Relaxed point defects in Er4Zr3O12 (P-1)

Each is one defect in a periodic cell, named by the atoms that it adds and removes. Nearby atoms may have rearranged, and its site needn't be the most stable one. Unless it was free, the lattice is the bulk crystal's, which may come from another functional.

Sn in place of one Er atom (Er31O96SnZr24, charge +1), relaxed in r2SCAN:
152
Lattice="1.966 2.5769 -12.5574 3.0726 -11.1803 -6.2693 -11.5662 1.2884 -6.2788" pbc="T T T"
O -3.481 -6.695 -22.365
O -6.428 -5.381 -21.464
Er -5.37 -7.283 -21.284
Zr -2.257 -5.698 -20.884
O -1.525 -7.679 -20.757
O -4.15 -5.669 -19.953
Sn -5.607 -4.135 -19.682
O -7.719 -4.206 -19.528
O -1.64 -4.245 -19.519
O -8.981 2.003 -19.54
O -5.541 -8.09 -19.211
O 0.727 -8.1 -19.197
O -6.612 -1.763 -19.167
Zr -8.54 -2.34 -18.826
O -4.3 -2.951 -18.579
O -1.886 -6.733 -18.141
Er -4.113 -6.923 -17.979
Er 2.147 -6.905 -17.97
Er -5.195 -0.609 -17.978
O -5.7 -5.139 -17.817
O 0.581 -5.213 -17.704
O -6.736 1.057 -17.709
O -8.291 -3.289 -16.896
O -2.045 -3.277 -16.906
O -9.322 2.949 -16.896
Zr -7.537 -5.254 -16.792
Zr -1.259 -5.257 -16.783
Zr -8.563 0.974 -16.769
Er -4.432 -3.698 -16.405
Er 1.829 -3.723 -16.376
Er -5.479 2.536 -16.381
O -3.365 -5.596 -16.169
O -4.388 0.654 -16.15
O -4.473 -7.989 -16.115
O 1.83 -7.993 -16.088
O 2.938 -5.599 -16.121
O -5.494 -1.76 -16.132
O 0.769 -1.764 -16.115
O -7.441 -6.666 -15.251
O -6.303 -4.287 -15.305
O -0.068 -4.261 -15.285
O -7.361 1.961 -15.269
O -1.173 -6.664 -15.233
O -8.479 -0.441 -15.23
O -2.214 -0.429 -15.226
Er -6.35 -8.548 -14.99
Er -0.068 -8.543 -15.001
Er -7.381 -2.321 -15.006
Er -1.119 -2.309 -15.004
Zr -3.269 -6.998 -14.606
Zr 3.031 -7.021 -14.586
Zr -4.306 -0.764 -14.611
Zr 1.967 -0.767 -14.618
O -2.513 -8.973 -14.485
O 3.782 -8.986 -14.495
O 2.726 -2.752 -14.493
O -3.555 -2.745 -14.495
O -5.101 -7.058 -13.664
O 1.216 -7.015 -13.659
O -6.135 -0.837 -13.677
O 0.139 -0.824 -13.679
Er -6.653 -5.358 -13.401
Er -0.389 -5.347 -13.404
Er -7.696 0.864 -13.4
Er -1.428 0.874 -13.401
O -8.906 -5.534 -13.257
O -2.644 -5.523 -13.259
O -9.951 0.712 -13.262
O -3.685 0.711 -13.255
O -6.536 -9.383 -12.915
O -0.255 -9.377 -12.937
O -7.562 -3.168 -12.945
O -1.298 -3.158 -12.933
Zr -9.531 -3.664 -12.551
Zr -3.271 -3.656 -12.555
Zr -4.311 2.573 -12.556
Zr 1.958 2.569 -12.558
Zr -2.224 -9.888 -12.546
O -5.234 -4.166 -12.167
O 1.059 -4.166 -12.195
O -6.285 2.078 -12.174
O -0.01 2.077 -12.175
O 3.422 -8.001 -11.892
O -3.9 -1.793 -11.85
O -2.851 -8.024 -11.84
O 2.384 -1.79 -11.849
Er -5.106 -8.188 -11.695
Er 1.163 -8.19 -11.707
Er -6.154 -1.966 -11.702
Er 0.122 -1.954 -11.713
O -6.678 -6.463 -11.387
O -0.398 -6.486 -11.437
O -7.718 -0.262 -11.431
O -1.445 -0.262 -11.434
O -9.212 -4.591 -10.599
O -2.989 -4.573 -10.611
O -10.307 1.667 -10.622
O -4.032 1.666 -10.616
Zr -8.514 -6.57 -10.482
Zr -2.22 -6.547 -10.495
Zr -9.547 -0.316 -10.494
Zr -3.275 -0.316 -10.496
Er -5.403 -4.999 -10.093
Er 0.856 -4.999 -10.114
Er -6.47 1.23 -10.105
Er -0.195 1.224 -10.112
O -4.318 -6.881 -9.869
O 1.957 -6.88 -9.898
O -5.375 -0.654 -9.883
O 0.911 -0.652 -9.883
O 0.829 -9.28 -9.835
O -6.5 -3.078 -9.826
O -0.207 -3.05 -9.841
O -1.023 -5.558 -8.99
O -8.352 0.685 -8.996
O -2.076 0.683 -8.997
O -2.15 -7.956 -8.939
O -9.47 -1.721 -8.943
O -3.19 -1.719 -8.947
O -7.3 -5.615 -8.831
Er -1.048 -9.838 -8.713
Er -8.378 -3.593 -8.69
Er -2.088 -3.599 -8.723
Zr 2.029 -8.282 -8.341
Zr 0.991 -2.06 -8.334
Zr -5.288 -2.046 -8.335
O 2.783 -10.257 -8.2
O -4.522 -4.024 -8.212
O 1.745 -4.04 -8.207
O 0.209 -8.35 -7.387
O -7.112 -2.082 -7.401
O -0.837 -2.117 -7.396
Er -1.351 -6.651 -7.115
Er -8.689 -0.399 -7.122
Er -2.407 -0.413 -7.126
O -4.662 -0.584 -6.966
O -2.285 -4.452 -6.65
Zr -4.243 -4.946 -6.294
Zr 0.984 1.281 -6.277
O 0.07 -5.458 -5.883
O -7.267 0.8 -5.893
O -0.986 0.792 -5.902
O 1.405 -3.089 -5.566
O 2.44 -9.321 -5.532
O -4.905 -3.119 -5.548
Er -0.854 -3.248 -5.427
O -2.431 -1.552 -5.159
O -5.012 0.379 -4.339
Zr -4.257 -1.602 -4.219
Er -1.178 -0.056 -3.834
O -0.078 -1.936 -3.608
O -3.059 -0.611 -2.718

Sn in place of one Er atom (Er31O96SnZr24, charge -1), relaxed in r2SCAN:
152
Lattice="1.966 2.5769 -12.5574 3.0726 -11.1803 -6.2693 -11.5662 1.2884 -6.2788" pbc="T T T"
O -3.468 -6.706 -22.42
O -6.549 -5.503 -21.83
Er -5.352 -7.233 -21.271
Zr -2.259 -5.72 -20.938
O -1.507 -7.693 -20.777
O -4.014 -5.894 -19.946
Sn -5.664 -4.052 -19.665
O -1.668 -4.229 -19.585
O -8.969 2.037 -19.592
O -5.534 -8.109 -19.196
O 0.73 -8.118 -19.247
O -6.647 -1.761 -19.195
Zr -7.504 -8.574 -18.847
Zr -2.28 -2.38 -18.835
O -4.264 -2.856 -18.432
O -1.82 -6.779 -18.056
Er -4.1 -6.925 -17.965
Er 2.124 -6.894 -18.04
Er -5.177 -0.665 -17.983
O 0.565 -5.179 -17.733
O -6.743 1.041 -17.714
O -5.62 -5.372 -17.476
O -8.231 -3.329 -16.954
O -1.983 -3.294 -16.909
O -9.321 2.943 -16.929
Zr -8.58 0.977 -16.788
Zr -7.492 -5.306 -16.699
Zr -1.224 -5.275 -16.736
Er -4.451 -3.748 -16.365
Er 1.846 -3.694 -16.398
Er -5.494 2.513 -16.398
O 2.907 -5.597 -16.328
O 1.781 -7.995 -16.16
O -4.389 0.636 -16.164
O -4.402 -8.013 -16.079
O -3.283 -5.586 -16.087
O -5.504 -1.767 -16.114
O 0.745 -1.748 -16.133
O -0.02 -4.27 -15.256
O -7.373 1.986 -15.278
O -1.132 -6.675 -15.184
O -6.328 -4.236 -15.213
O -8.483 -0.428 -15.244
O -2.216 -0.448 -15.243
O -7.432 -6.686 -15.14
Er -6.306 -8.551 -15.003
Er -0.069 -8.573 -14.97
Er -7.391 -2.311 -15.001
Er -1.109 -2.318 -15.008
Zr 2.98 -6.974 -14.727
Zr -3.215 -7.012 -14.573
Zr -4.305 -0.781 -14.619
Zr 1.955 -0.749 -14.619
O -2.455 -9.001 -14.491
O 3.757 -8.977 -14.482
O -3.554 -2.763 -14.489
O 2.706 -2.68 -14.519
O 1.166 -7.153 -13.692
O -5.057 -7.04 -13.671
O -6.134 -0.826 -13.682
O 0.125 -0.812 -13.688
O 3.209 -5.349 -13.565
Er -6.643 -5.353 -13.38
Er -0.314 -5.377 -13.385
Er -7.701 0.885 -13.411
Er -1.426 0.873 -13.413
O -9.951 0.729 -13.266
O -3.675 0.694 -13.266
O -8.896 -5.502 -13.203
O -2.573 -5.55 -13.181
O -6.52 -9.376 -12.935
O -0.24 -9.423 -12.888
O -7.574 -3.132 -12.913
O -1.304 -3.134 -12.942
Zr 2.977 -3.636 -12.575
Zr -4.305 2.566 -12.564
Zr -3.248 -3.665 -12.548
Zr -9.539 -3.638 -12.547
O -5.225 -4.163 -12.16
O -6.266 2.054 -12.189
O 0.002 2.081 -12.188
O 1 -4.106 -12.106
O -2.839 -8.028 -11.886
O -3.885 -1.796 -11.855
O 2.327 -1.719 -11.903
O 3.44 -7.987 -11.837
Er -5.096 -8.187 -11.722
Er 1.194 -8.193 -11.685
Er -6.144 -1.955 -11.705
Er 0.112 -1.955 -11.699
O -6.666 -6.516 -11.455
O -0.355 -6.506 -11.422
O -7.709 -0.258 -11.442
O -1.441 -0.246 -11.436
Zr -8.54 -6.544 -10.609
O -9.302 -4.529 -10.617
O -2.966 -4.55 -10.612
O -4.022 1.64 -10.632
O -10.269 1.676 -10.627
Zr -2.218 -6.533 -10.539
Zr -9.542 -0.305 -10.514
Zr -3.267 -0.325 -10.497
Er -5.445 -5.014 -10.105
Er 0.873 -5.015 -10.084
Er -6.444 1.221 -10.115
Er -0.187 1.237 -10.12
O -4.31 -6.873 -9.926
O -5.361 -0.662 -9.883
O 0.897 -0.64 -9.863
O 0.856 -9.294 -9.809
O 1.967 -6.898 -9.795
O -6.496 -3.051 -9.836
O -0.208 -3.043 -9.812
O -7.35 -5.572 -9.053
O -2.138 -7.955 -8.998
O -1.031 -5.552 -9.007
O -9.458 -1.709 -8.975
O -8.325 0.676 -9
O -2.063 0.67 -8.993
O -3.191 -1.732 -8.948
Er -1.05 -9.838 -8.748
Er -8.397 -3.605 -8.727
Er -2.085 -3.6 -8.726
O 2.813 -10.322 -8.253
Zr -5.29 -2.073 -8.331
Zr 0.992 -2.051 -8.322
Zr 2.047 -8.334 -8.238
O -4.555 -4.055 -8.218
O 1.776 -4.027 -8.23
O 0.16 -8.327 -7.42
O -7.113 -2.1 -7.399
O -0.842 -2.102 -7.395
Er -1.374 -6.643 -7.139
Er -8.678 -0.42 -7.139
Er -2.403 -0.415 -7.12
O -4.659 -0.584 -6.993
O -2.294 -4.435 -6.66
Zr 3.074 -11.171 -6.297
Zr -5.285 1.271 -6.284
O 0.047 -5.427 -5.92
O -7.257 0.776 -5.911
O -0.968 0.788 -5.897
O 2.388 -9.233 -5.836
O -4.88 -3.075 -5.6
O 1.389 -3.044 -5.621
Er -0.862 -3.237 -5.438
O -2.431 -1.552 -5.167
O -5.012 0.36 -4.349
Zr -4.257 -1.615 -4.227
Er -1.168 -0.057 -3.843
O -0.071 -1.937 -3.637
O -3.055 -0.622 -2.732

Sn in place of one Er atom (Er31O96SnZr24, atomic moments summing to 0.9 μB), relaxed in r2SCAN:
152
Lattice="1.966 2.5769 -12.5574 3.0726 -11.1803 -6.2693 -11.5662 1.2884 -6.2788" pbc="T T T"
O -3.472 -6.704 -22.387
O -6.474 -5.42 -21.585
Er -5.363 -7.266 -21.276
Zr -2.261 -5.714 -20.899
O -1.514 -7.689 -20.768
O -4.092 -5.775 -19.949
Sn -5.608 -4.092 -19.669
O -7.945 -4.221 -19.567
O -1.656 -4.235 -19.542
O -8.976 2.003 -19.548
O -5.54 -8.104 -19.204
O 0.73 -8.105 -19.211
O -6.623 -1.778 -19.184
O -4.267 -2.877 -18.48
O -1.863 -6.741 -18.125
Er -4.113 -6.916 -17.979
Er 2.145 -6.902 -17.99
Er -5.176 -0.647 -17.983
O -5.67 -5.215 -17.697
O 0.577 -5.203 -17.715
O -6.736 1.044 -17.712
O -8.273 -3.292 -16.898
O -2.015 -3.284 -16.902
O -9.323 2.947 -16.905
Zr -7.52 -5.266 -16.771
Zr -1.247 -5.262 -16.771
Zr -8.569 0.971 -16.78
Er -4.437 -3.714 -16.382
Er 1.834 -3.712 -16.387
Er -5.484 2.523 -16.39
O -3.34 -5.596 -16.154
O 2.925 -5.594 -16.179
O -4.385 0.643 -16.158
O -4.455 -7.997 -16.108
O 1.811 -7.996 -16.119
O -5.499 -1.763 -16.119
O 0.762 -1.76 -16.12
O -6.312 -4.27 -15.272
O -0.049 -4.267 -15.275
O -7.366 1.965 -15.276
O -7.437 -6.666 -15.219
O -1.162 -6.668 -15.225
O -8.483 -0.437 -15.231
O -2.21 -0.436 -15.228
Er -6.341 -8.548 -14.997
Er -0.064 -8.549 -14.995
Er -7.385 -2.318 -15.003
Er -1.115 -2.315 -15.002
Zr -3.255 -7.002 -14.606
Zr 3.018 -6.998 -14.627
Zr -4.304 -0.77 -14.614
Zr 1.966 -0.768 -14.617
O -2.5 -8.981 -14.486
O 3.768 -8.984 -14.483
O -3.549 -2.75 -14.493
O 2.718 -2.742 -14.5
O -5.087 -7.057 -13.67
O 1.187 -7.063 -13.675
O -6.132 -0.83 -13.676
O 0.137 -0.827 -13.679
Er -6.654 -5.36 -13.397
Er -0.372 -5.359 -13.399
Er -7.699 0.871 -13.405
Er -1.425 0.872 -13.405
O -2.63 -5.527 -13.252
O -9.954 0.709 -13.259
O -3.681 0.706 -13.259
O -8.909 -5.525 -13.25
O -6.529 -9.387 -12.927
O -0.251 -9.392 -12.926
O -7.569 -3.159 -12.935
O -1.298 -3.156 -12.935
Zr -3.262 -3.661 -12.554
Zr 3.01 -3.654 -12.556
Zr -4.308 2.573 -12.559
Zr -9.536 -3.66 -12.549
O -5.23 -4.164 -12.173
O 1.033 -4.154 -12.167
O -6.277 2.071 -12.179
O -0.005 2.075 -12.182
O -3.894 -1.797 -11.852
O 2.363 -1.783 -11.854
O -2.848 -8.027 -11.849
O 3.431 -8.026 -11.842
Er -5.105 -8.19 -11.704
Er 1.174 -8.191 -11.706
Er -6.151 -1.964 -11.707
Er 0.12 -1.957 -11.706
O -6.67 -6.485 -11.423
O -0.392 -6.494 -11.432
O -7.716 -0.263 -11.435
O -1.444 -0.258 -11.436
O -9.251 -4.572 -10.61
O -2.98 -4.572 -10.616
O -10.3 1.661 -10.622
O -4.028 1.659 -10.621
Zr -8.513 -6.561 -10.514
Zr -2.221 -6.549 -10.499
Zr -9.545 -0.317 -10.498
Zr -3.27 -0.318 -10.498
Er -5.41 -5.005 -10.105
Er 0.859 -5.002 -10.106
Er -6.463 1.228 -10.11
Er -0.19 1.232 -10.112
O -4.317 -6.883 -9.884
O 1.955 -6.885 -9.875
O -5.369 -0.656 -9.885
O 0.903 -0.649 -9.878
O 0.836 -9.283 -9.833
O -6.49 -3.065 -9.833
O -0.212 -3.05 -9.834
O -7.3 -5.582 -8.954
O -1.026 -5.558 -8.993
O -3.19 -1.725 -8.95
O -8.346 0.678 -8.998
O -2.072 0.676 -8.997
O -2.143 -7.957 -8.949
O -9.466 -1.724 -8.95
Er -1.046 -9.84 -8.722
Er -8.378 -3.604 -8.707
Er -2.089 -3.603 -8.724
Zr 2.035 -8.293 -8.326
Zr -5.287 -2.058 -8.336
Zr 0.989 -2.056 -8.334
O 2.793 -10.271 -8.217
O -4.527 -4.037 -8.213
O 1.747 -4.034 -8.211
O 0.2 -8.346 -7.398
O -7.111 -2.098 -7.401
O -0.84 -2.115 -7.397
Er -1.36 -6.651 -7.123
Er -8.684 -0.411 -7.127
Er -2.407 -0.415 -7.126
O -4.661 -0.582 -6.982
O -2.281 -4.447 -6.653
Zr -4.238 -4.946 -6.282
Zr -5.292 1.285 -6.281
Zr 0.984 1.289 -6.281
O 0.059 -5.449 -5.898
O -7.261 0.79 -5.902
O -0.984 0.786 -5.904
O 2.431 -9.302 -5.606
O -4.879 -3.093 -5.57
O 1.398 -3.083 -5.573
Er -0.856 -3.244 -5.429
O -2.426 -1.55 -5.159
O -5.01 0.37 -4.344
Zr -4.254 -1.608 -4.219
Er -1.171 -0.057 -3.837
O -0.075 -1.939 -3.61
O -3.053 -0.613 -2.72
Zr -0.004 -0.001 -0.007

Sn in place of one Er atom (Er15O48SnZr12, charge +1), loosely relaxed in HSE06:
76
Lattice="7.3194 -6.2343 0.0047 7.2576 1.2885 -6.2786 10.5214 4.9459 6.2742" pbc="T T T"
O 13.964 -3.106 -5.508
Er 11.693 -3.253 -5.429
O 10.117 -1.556 -5.16
O 7.545 0.354 -4.352
Zr 8.299 -1.626 -4.212
Zr 14.564 -1.635 -4.194
Er 11.363 -0.073 -3.822
O 12.486 -1.942 -3.572
O 11.366 -4.328 -3.534
O 10.314 1.894 -3.537
O 9.487 -0.627 -2.719
O 13.593 3.219 -2.692
O 8.369 -3.01 -2.649
O 14.675 -3.016 -2.619
O 15.768 -0.679 -2.551
Er 8.41 1.309 -2.463
Er 9.464 -4.889 -2.446
Er 14.696 1.342 -2.419
Zr 11.523 2.902 -2.076
Zr 12.563 -3.36 -2.038
O 5.996 0.915 -1.933
O 12.263 0.92 -1.932
O 18.535 0.939 -1.937
O 10.766 -3.371 -1.086
O 9.638 2.92 -1.129
O 15.965 2.853 -1.142
Sn 15.497 -1.775 -0.853
Er 14.39 4.546 -0.866
Er 9.148 -1.702 -0.829
O 6.885 -1.867 -0.71
O 19.454 -1.871 -0.718
O 13.384 -1.839 -0.7
O 1.964 0.509 -0.386
O 8.245 0.496 -0.389
O 20.776 0.491 -0.397
O 14.488 0.601 -0.336
Zr 6.281 -0.018 0.013
Zr 12.57 0.028 0.004
Zr 18.818 -0.002 -0.034
O 16.802 -0.594 0.244
O 4.316 -0.507 0.397
O 10.603 -0.503 0.367
O 23.129 -0.491 0.372
O 5.65 1.864 0.692
O 11.912 1.86 0.698
Er 9.675 1.669 0.837
Er 15.915 1.757 0.842
O 18.176 1.794 0.763
Er 10.709 -4.549 0.855
O 15.396 -2.767 1.003
O 14.358 3.43 1.108
O 9.132 -2.802 1.173
O 6.613 -0.941 1.949
O 12.794 -0.936 1.934
O 19.059 -0.918 1.92
Zr 13.573 -2.891 2.039
Zr 12.536 3.354 2.046
Er 10.421 -1.343 2.445
Er 16.672 -1.328 2.419
Er 15.619 4.899 2.437
O 10.419 2.999 2.632
O 11.504 -3.234 2.66
O 9.314 0.577 2.702
O 15.613 0.608 2.69
O 16.72 3.02 2.666
O 14.786 -1.913 3.507
O 13.717 4.341 3.54
O 12.612 1.941 3.582
Er 13.725 0.062 3.819
Zr 10.521 1.621 4.189
Zr 16.796 1.612 4.197
O 17.54 -0.369 4.347
O 14.977 1.527 5.148
Er 13.407 3.241 5.426
O 11.149 3.07 5.56
Zr 10.52 4.936 6.266

Sn in place of one Er atom (Er15O48SnZr12, atomic moments summing to 0.9 μB), loosely relaxed in HSE06:
76
Lattice="7.3194 -6.2343 0.0047 7.2576 1.2885 -6.2786 10.5214 4.9459 6.2742" pbc="T T T"
O 13.945 -3.075 -5.604
Er 11.693 -3.245 -5.44
O 10.113 -1.542 -5.16
O 7.541 0.358 -4.35
Zr 8.298 -1.614 -4.207
Zr 14.564 -1.621 -4.236
Er 11.376 -0.057 -3.839
O 11.353 -4.337 -3.563
O 12.471 -1.939 -3.639
O 10.318 1.899 -3.562
O 14.627 -3.054 -2.749
O 8.371 -3.011 -2.656
O 9.491 -0.614 -2.72
O 15.765 -0.64 -2.684
O 13.606 3.222 -2.665
Er 9.471 -4.893 -2.439
Er 8.426 1.338 -2.449
Er 14.698 1.335 -2.427
Zr 12.555 -3.336 -2.085
Zr 11.519 2.89 -2.075
O 5.981 0.918 -1.926
O 12.262 0.922 -1.941
O 18.543 0.921 -1.935
O 10.735 -3.413 -1.124
O 9.697 2.814 -1.122
O 15.969 2.842 -1.122
O 13.15 -1.843 -0.754
Er 9.161 -1.703 -0.838
Sn 15.496 -1.726 -0.837
Er 14.388 4.532 -0.846
O 6.902 -1.862 -0.704
O 19.442 -1.854 -0.728
O 1.963 0.501 -0.376
O 8.241 0.496 -0.383
O 20.786 0.499 -0.384
O 14.477 0.596 -0.346
Zr 6.279 -0.001 0.004
Zr 12.558 0.004 -0.001
Zr 18.832 0.002 -0.009
O 4.313 -0.503 0.377
O 10.583 -0.498 0.39
O 16.839 -0.5 0.354
O 23.134 -0.5 0.378
O 18.2 1.846 0.727
O 5.66 1.853 0.727
O 11.916 1.862 0.718
Er 10.717 -4.535 0.842
Er 9.671 1.678 0.85
Er 15.936 1.72 0.852
O 9.142 -2.827 1.13
O 15.427 -2.841 1.131
O 14.363 3.42 1.123
O 6.567 -0.926 1.94
O 12.835 -0.933 1.929
O 19.096 -0.928 1.923
Zr 13.593 -2.903 2.068
Zr 12.54 3.336 2.061
Er 10.405 -1.348 2.446
Er 16.67 -1.342 2.446
Er 15.62 4.893 2.442
O 11.505 -3.23 2.665
O 9.33 0.592 2.728
O 15.614 0.609 2.721
O 10.446 3.005 2.668
O 16.725 3.012 2.678
O 14.786 -1.9 3.558
O 12.619 1.935 3.606
O 13.731 4.337 3.556
Er 13.724 0.056 3.827
Zr 10.524 1.608 4.21
Zr 16.806 1.601 4.222
O 17.56 -0.377 4.337
O 14.975 1.54 5.151
Er 13.4 3.244 5.431
O 11.144 3.087 5.554
Zr 10.521 4.941 6.272

Sn in place of one Er atom (Er15O48SnZr12, charge -1), loosely relaxed in HSE06:
76
Lattice="7.3194 -6.2343 0.0047 7.2576 1.2885 -6.2786 10.5214 4.9459 6.2742" pbc="T T T"
Er 11.689 -3.246 -5.464
O 10.101 -1.538 -5.159
O 7.541 0.338 -4.356
Zr 14.56 -1.602 -4.314
Zr 8.296 -1.622 -4.181
Er 11.393 -0.048 -3.85
O 12.465 -1.945 -3.744
O 11.343 -4.351 -3.593
O 10.326 1.895 -3.586
O 14.577 -3.129 -2.955
O 15.737 -0.622 -2.814
O 9.503 -0.609 -2.718
O 8.383 -3.027 -2.646
O 13.63 3.214 -2.618
Er 9.477 -4.914 -2.425
Er 14.706 1.317 -2.427
Er 8.444 1.353 -2.444
Zr 12.541 -3.321 -2.163
Zr 11.521 2.871 -2.07
O 12.278 0.929 -1.958
O 5.983 0.921 -1.926
O 18.555 0.89 -1.936
O 10.718 -3.471 -1.159
O 9.769 2.681 -1.112
O 15.98 2.829 -1.091
O 12.869 -1.763 -0.926
Er 9.202 -1.7 -0.842
Sn 15.476 -1.705 -0.825
Er 14.391 4.516 -0.814
O 6.943 -1.85 -0.683
O 19.437 -1.841 -0.737
O 8.248 0.494 -0.376
O 20.788 0.502 -0.376
O 1.968 0.489 -0.347
O 14.475 0.604 -0.338
Zr 6.292 0.02 -0.005
Zr 12.55 -0.002 -0.013
Zr 18.837 -0.008 0.009
O 4.322 -0.499 0.36
O 10.571 -0.488 0.438
O 23.143 -0.502 0.398
O 6.657 -4.306 0.484
O 16.874 -0.447 0.45
O 5.685 1.872 0.733
O 11.933 1.874 0.724
O 18.216 1.894 0.687
Er 10.741 -4.526 0.831
Er 9.681 1.669 0.874
Er 15.956 1.694 0.888
O 9.162 -2.858 1.084
O 14.383 3.404 1.15
O 15.477 -2.955 1.305
O 12.906 -0.956 1.898
O 6.531 -0.897 1.929
O 19.144 -0.945 1.92
Zr 13.635 -2.933 2.121
Zr 12.55 3.313 2.086
Er 10.392 -1.369 2.455
Er 16.676 -1.374 2.473
Er 15.636 4.875 2.458
O 11.516 -3.236 2.673
O 10.49 2.995 2.703
O 16.739 2.991 2.721
O 9.353 0.592 2.768
O 15.635 0.595 2.77
O 14.797 -1.893 3.624
O 12.633 1.915 3.631
O 13.75 4.327 3.578
Er 13.731 0.041 3.832
Zr 10.531 1.583 4.24
O 17.607 -0.412 4.317
Zr 16.831 1.56 4.3
O 14.964 1.553 5.152
Er 13.401 3.241 5.444
O 11.14 3.117 5.52
Zr 10.53 4.936 6.273

Ta in place of one Zr atom (Er16O48TaZr11, charge -1), loosely relaxed in r2SCAN:
76
Lattice="7.3194 -6.2343 0.0047 7.2576 1.2885 -6.2786 10.5214 4.9459 6.2742" pbc="T T T"
O 13.995 -3.181 -5.601
Er 11.744 -3.257 -5.448
O 10.226 -1.571 -5.124
O 7.506 0.413 -4.368
Zr 14.585 -1.672 -4.258
Zr 8.313 -1.559 -4.335
Er 11.4 -0.068 -3.836
O 11.368 -4.334 -3.569
O 12.509 -1.95 -3.603
O 10.316 1.888 -3.575
O 8.382 -2.986 -2.668
O 14.661 -3.019 -2.666
O 9.498 -0.601 -2.748
O 15.784 -0.625 -2.735
O 13.62 3.217 -2.717
Er 9.462 -4.877 -2.475
Er 8.423 1.33 -2.487
Er 14.724 1.322 -2.456
Zr 12.558 -3.356 -2.053
Zr 11.529 2.897 -2.075
O 12.286 0.912 -1.953
O 5.995 0.914 -1.937
O 18.558 0.912 -1.898
O 10.717 -3.439 -1.124
O 9.702 2.828 -1.136
O 15.929 2.779 -1.099
Er 9.14 -1.706 -0.881
Er 14.445 4.525 -0.883
Er 15.448 -1.71 -0.835
O 6.878 -1.855 -0.708
O 13.178 -1.899 -0.681
O 19.494 -1.906 -0.698
O 1.843 0.397 -0.424
O 8.232 0.502 -0.402
O 14.536 0.456 -0.389
O 20.823 0.485 -0.369
O 18.534 4.127 -0.258
Zr 6.279 0.011 0.016
Zr 12.554 -0.007 -0.009
Zr 18.822 -0.011 -0.029
O 16.871 -0.564 0.414
O 4.287 -0.479 0.375
O 10.574 -0.494 0.357
O 23.179 -0.506 0.375
O 11.985 1.839 0.695
O 5.597 1.86 0.691
Er 10.663 -4.553 0.837
Er 9.694 1.693 0.812
Er 15.969 1.654 0.85
O 18.217 1.728 0.854
O 15.384 -2.859 1.12
O 9.147 -2.838 1.09
O 14.404 3.42 1.106
O 6.564 -0.94 1.916
O 12.788 -0.896 1.935
Zr 13.562 -2.878 2.027
O 19.164 -0.923 1.957
Zr 12.584 3.373 2.028
Er 15.655 4.898 2.443
Er 10.407 -1.287 2.474
O 10.465 3.021 2.471
Er 16.652 -1.36 2.565
O 16.736 3.025 2.625
O 11.467 -3.222 2.662
O 15.557 0.62 2.723
O 9.329 0.662 2.728
O 14.703 -1.863 3.536
O 13.792 4.334 3.572
O 12.545 2.022 3.659
Er 13.636 0.08 3.856
Zr 16.803 1.65 4.185
Zr 10.438 1.899 4.21
O 17.547 -0.278 4.373
O 14.963 1.551 5.147
Er 13.445 3.213 5.455
Ta 10.468 4.747 6.088

Ta in place of one Zr atom (Er16O48TaZr11, charge -3), loosely relaxed in r2SCAN:
76
Lattice="7.3194 -6.2343 0.0047 7.2576 1.2885 -6.2786 10.5214 4.9459 6.2742" pbc="T T T"
Zr 14.631 -4.766 -5.999
Er 11.76 -3.259 -5.427
O 10.186 -1.58 -5.148
O 7.581 0.188 -4.298
Ta 14.711 -2.258 -4.225
Zr 8.358 -1.686 -4.185
Er 11.532 -0.073 -3.886
O 12.667 -1.938 -3.684
O 11.21 -4.326 -3.606
O 10.468 1.838 -3.536
O 15.707 -0.731 -2.772
O 9.6 -0.639 -2.718
O 13.633 3.217 -2.658
O 8.381 -3.026 -2.622
Er 8.477 1.363 -2.617
Er 14.674 1.26 -2.488
Er 9.435 -4.923 -2.422
O 14.673 -3.042 -2.344
Zr 12.549 -3.39 -2.143
O 5.894 0.898 -1.956
Zr 11.548 2.858 -2.027
O 12.314 0.886 -1.894
O 18.511 0.898 -1.922
O 10.702 -3.422 -1.123
O 15.965 2.816 -1.097
O 9.752 2.87 -1.102
O 6.884 -1.674 -0.91
Er 9.13 -1.666 -0.861
Er 15.388 -1.683 -0.799
Er 14.447 4.529 -0.837
O 19.519 -1.876 -0.682
O 13.102 -1.826 -0.726
O 2 0.452 -0.411
O 20.808 0.495 -0.378
O 8.246 0.585 -0.436
O 14.529 0.476 -0.34
Zr 6.278 0.049 0.02
Zr 12.542 -0.032 0.013
Zr 18.845 -0.029 -0.01
O 6.682 -4.019 0.235
O 4.299 -0.522 0.334
O 10.553 -0.5 0.416
O 16.878 -0.513 0.403
O 23.174 -0.469 0.37
O 18.238 1.815 0.724
O 5.575 1.947 0.678
O 11.908 1.871 0.699
Er 9.647 1.694 0.834
Er 10.603 -4.533 0.856
Er 15.971 1.696 0.878
O 9.076 -2.818 1.089
O 15.394 -2.848 1.138
O 14.382 3.389 1.107
O 19.105 -0.949 1.928
O 6.452 -0.611 1.93
O 12.832 -0.934 1.957
Zr 12.562 3.337 2.047
Zr 13.554 -2.923 2.07
Er 10.306 -1.37 2.462
Er 16.69 -1.334 2.493
Er 15.686 4.92 2.454
O 16.717 2.958 2.64
O 11.465 -3.215 2.735
O 9.302 0.596 2.728
O 15.582 0.582 2.725
O 10.438 3 2.681
O 13.747 4.305 3.54
O 14.801 -1.905 3.577
O 12.609 1.909 3.581
Er 13.724 0.045 3.838
O 17.597 -0.382 4.304
Zr 10.534 1.644 4.26
Zr 16.805 1.583 4.312
O 14.911 1.536 5.126
Er 13.382 3.24 5.436
O 11.154 3.068 5.607
